Relaxed structures from a DFT study of these cases:
- Pt (Fm-3m)
- pseudomorphic Pt on bare cubic TaN(100)

They can include metastable forms and reference structures, such as a clean host or a free molecule. Learned potentials proposed many of the starting structures, and made any amorphous part.

Whole layers (N3PtTa3, net moment 0.1 μB), relaxed in r2SCAN+rVV10 with the first 2 atoms held:
7
Lattice="3.1022 0 0 0 3.1022 0 0 0 26.5" pbc="T T F"
Ta 0 0 2
N 1.551 1.551 2
N 0 0 4.129
Ta 1.551 1.551 4.191
N 1.551 1.551 6.265
Ta 0 0 7.122
Pt 1.551 1.551 8.871

Whole layers (N3PtTa3), relaxed in r2SCAN+rVV10 with the first 2 atoms held:
7
Lattice="3.1022 0 0 0 3.1022 0 0 0 26.5" pbc="T T F"
Ta 0 0 2
N 1.551 1.551 2
Ta 1.551 1.551 4.112
N 0 0 4.244
N 1.551 1.551 6.317
Ta 0 0 6.703
Pt 0 0 9.021

Whole layers (N3PtTa3), relaxed in r2SCAN+rVV10 with the first 2 atoms held:
7
Lattice="3.1022 0 0 0 3.1022 0 0 0 26.5" pbc="T T F"
Ta 0 0 2
N 1.551 1.551 2
Ta 1.551 1.551 4.132
N 0 0 4.245
N 1.551 1.551 6.27
Ta 0 0 6.874
Pt 0 1.551 8.881

Whole layers (N3PtTa3), relaxed in PBEsol with the first 2 atoms held:
7
Lattice="3.1022 0 0 0 3.1022 0 0 0 26.5" pbc="T T F"
Ta 0 0 2
N 1.551 1.551 2
Ta 1.551 1.551 4.128
N 0 0 4.216
N 1.551 1.551 6.257
Ta 0 0 6.837
Pt 0 1.551 8.846

Whole layers (N3PtTa3), relaxed in rev-vdW-DF2 with the first 2 atoms held:
7
Lattice="3.1022 0 0 0 3.1022 0 0 0 26.5" pbc="T T F"
Ta 0 0 2
N 1.551 1.551 2
N 0 0 4.245
Ta 1.551 1.551 4.15
N 1.551 1.551 6.298
Ta 0 0 6.904
Pt 0 1.551 8.933

Whole layers (N3PtTa3), relaxed in RPBE with the first 2 atoms held:
7
Lattice="3.1022 0 0 0 3.1022 0 0 0 26.5" pbc="T T F"
Ta 0 0 2
N 1.551 1.551 2
N 0 0 4.249
Ta 1.551 1.551 4.172
N 1.551 1.551 6.358
Ta 0 0 7.011
Pt 0 1.551 9.063

Whole layers (N3Pt2Ta3), relaxed in r2SCAN+rVV10 with the first 2 atoms held:
8
Lattice="3.1022 0 0 0 3.1022 0 0 0 26.5" pbc="T T F"
Ta 0 0 2
N 1.551 1.551 2
Ta 1.551 1.551 4.138
N 0 0 4.236
N 1.551 1.551 6.274
Ta 0 0 6.871
Pt 0 1.551 8.945
Pt 1.551 0 10.604

Whole layers (N3Pt2Ta3), relaxed in r2SCAN+rVV10 with the first 2 atoms held:
8
Lattice="3.1022 0 0 0 3.1022 0 0 0 26.5" pbc="T T F"
Ta 0 0 2
N 1.551 1.551 2
Ta 1.551 1.551 4.117
N 0 0 4.232
N 1.551 1.551 6.32
Ta 0 0 6.713
Pt 0 0 9.061
Pt 1.551 1.551 10.618

Whole layers (N3Pt2Ta3), relaxed in PBEsol with the first 2 atoms held:
8
Lattice="3.1022 0 0 0 3.1022 0 0 0 26.5" pbc="T T F"
Ta 0 0 2
N 1.551 1.551 2
Ta 1.551 1.551 4.12
N 0 0 4.186
N 1.551 1.551 6.307
Ta 0 0 6.616
Pt 0 0 8.994
Pt 1.551 1.551 10.503

Whole layers (N3Pt2Ta3), relaxed in rev-vdW-DF2 with the first 2 atoms held:
8
Lattice="3.1022 0 0 0 3.1022 0 0 0 26.5" pbc="T T F"
Ta 0 0 2
N 1.551 1.551 2
Ta 1.551 1.551 4.137
N 0 0 4.226
N 1.551 1.551 6.349
Ta 0 0 6.724
Pt 0 0 9.098
Pt 1.551 1.551 10.709

Whole layers (N3Pt2Ta3), relaxed in RPBE with the first 2 atoms held:
8
Lattice="3.1022 0 0 0 3.1022 0 0 0 26.5" pbc="T T F"
Ta 0 0 2
N 1.551 1.551 2
Ta 1.551 1.551 4.153
N 0 0 4.252
N 1.551 1.551 6.407
Ta 0 0 6.84
Pt 0 0 9.225
Pt 1.551 1.551 10.917

Whole layers (N3Pt3Ta3), relaxed in r2SCAN+rVV10 with the first 2 atoms held:
9
Lattice="3.1022 0 0 0 3.1022 0 0 0 26.5" pbc="T T F"
Ta 0 0 2
N 1.551 1.551 2
Ta 1.554 1.554 4.118
N 0.002 0.002 4.235
N 1.553 1.553 6.323
Ta 0.002 0.002 6.712
Pt 0.005 0.005 9.079
Pt 1.557 1.557 10.613
Pt 0.007 0.007 12.145

Whole layers (N3Pt3Ta3, net moment 0.3 μB), relaxed in r2SCAN+rVV10 with the first 2 atoms held:
9
Lattice="3.1022 0 0 0 3.1022 0 0 0 26.5" pbc="T T F"
Ta 0 0 2
N 1.551 1.551 2
Ta 1.552 1.551 4.136
N 0.001 0 4.249
N 1.553 1.551 6.272
Ta 0.002 0 6.851
Pt 3.099 1.551 8.965
Pt 1.547 3.102 10.619
Pt 3.098 1.551 12.099

Whole layers (N3Pt3Ta3), relaxed in PBEsol with the first 2 atoms held:
9
Lattice="3.1022 0 0 0 3.1022 0 0 0 26.5" pbc="T T F"
Ta 0 0 2
N 1.551 1.551 2
Ta 1.551 1.551 4.122
N 0 0 4.186
N 1.55 1.55 6.312
Ta 3.101 3.101 6.613
Pt 3.101 3.101 9.007
Pt 1.55 1.55 10.526
Pt 3.101 3.101 12.039

Whole layers (N3Pt3Ta3), relaxed in rev-vdW-DF2 with the first 2 atoms held:
9
Lattice="3.1022 0 0 0 3.1022 0 0 0 26.5" pbc="T T F"
Ta 0 0 2
N 1.551 1.551 2
Ta 1.552 1.552 4.138
N 0.001 0.001 4.231
N 1.551 1.551 6.352
Ta 0 0 6.716
Pt 3.1 3.1 9.11
Pt 1.549 1.549 10.697
Pt 3.1 3.1 12.27

Whole layers (N3Pt3Ta3), relaxed in RPBE with the first 2 atoms held:
9
Lattice="3.1022 0 0 0 3.1022 0 0 0 26.5" pbc="T T F"
Ta 0 0 2
N 1.551 1.551 2
Ta 1.554 1.554 4.154
N 0.003 0.003 4.263
N 1.554 1.554 6.411
Ta 0.003 0.003 6.834
Pt 0.008 0.008 9.24
Pt 1.559 1.559 10.904
Pt 0.009 0.009 12.527
